Hexagonal Pt2PbGa2 from first principles

This crystal was derived from Pt2SnSi2 (P63/mmc; itself a constructed crystal) by replacing Sn by Pb, then replacing Si by Ga.

How was it computed?
Structure relaxed by r2SCAN in our DFT code. Relaxed separately: the hybrid HSE06 (our DFT code), PBEsol (our DFT code) and the machine-learned potential PET-MAD-S 1.6.

Computing times, on virtual CPUs of a shared AMD EPYC server
Method | k-points | One run
r2SCAN (our DFT code) | 9×9×3 | 55 s on 1 CPU
r2SCAN (GPAW) | 9×9×3 | not given
PBEsol (our DFT code) | 9×9×3 | 31 s on 1 CPU
HSE06 (our DFT code) | 9×9×3 | 43 s on 8 CPUs
PET-MAD-S 1.6 | n/a | under 1 s on 1 CPU
One run is the wall time to compute the 10-atom cell from scratch, at fixed geometry with those k-points, plus any analysis of its bands, orbitals and charges, which differs between methods.

HSE06 tends to make a metal's bands too wide and its moments too large, so a GGA is often nearer to measurement. The density of states is a broadened average over interpolated bands, and can be 20% or more from the value at the Fermi level itself.

Where are the atoms?
The crystal is hexagonal (P63/mmc). Its primitive cell in POSCAR format:
Pt2PbGa2
1.0
4.1059 0 0
-2.0529 3.5558 0
0 0 13.2908
Ga Pb Pt
4 2 4
Direct
0.3333 0.6667 0.5599
0.6667 0.3333 0.4401
0.6667 0.3333 0.0599
0.3333 0.6667 0.9401
0 0 0.25
0 0 0.75
0.3333 0.6667 0.1312
0.6667 0.3333 0.8688
0.6667 0.3333 0.6312
0.3333 0.6667 0.3688

What does the calculation predict?
Formation energy (eV/atom): r2SCAN gives −0.523, HSE06 gives −0.583, PBEsol gives −0.449, PET-MAD-S 1.6 gives −0.520
Volume per atom (Å³): r2SCAN gives 19.40, HSE06 gives 19.33, PBEsol gives 19.14, PET-MAD-S 1.6 gives 19.51
Bulk modulus (GPa): PBEsol gives 117, PET-MAD-S 1.6 gives 106
Density of states at E_F (states/eV per atom): r2SCAN gives 0.33, HSE06 gives 0.28, PBEsol gives 0.35
Highest phonon at Γ (cm⁻¹): HSE06 gives 193, PBEsol gives 192, PET-MAD-S 1.6 gives 194

It has no band gap in r2SCAN. It has none in HSE06 either.

What is known of its stability?
At 0 K, PBEsol finds no imaginary vibration at the zone centre.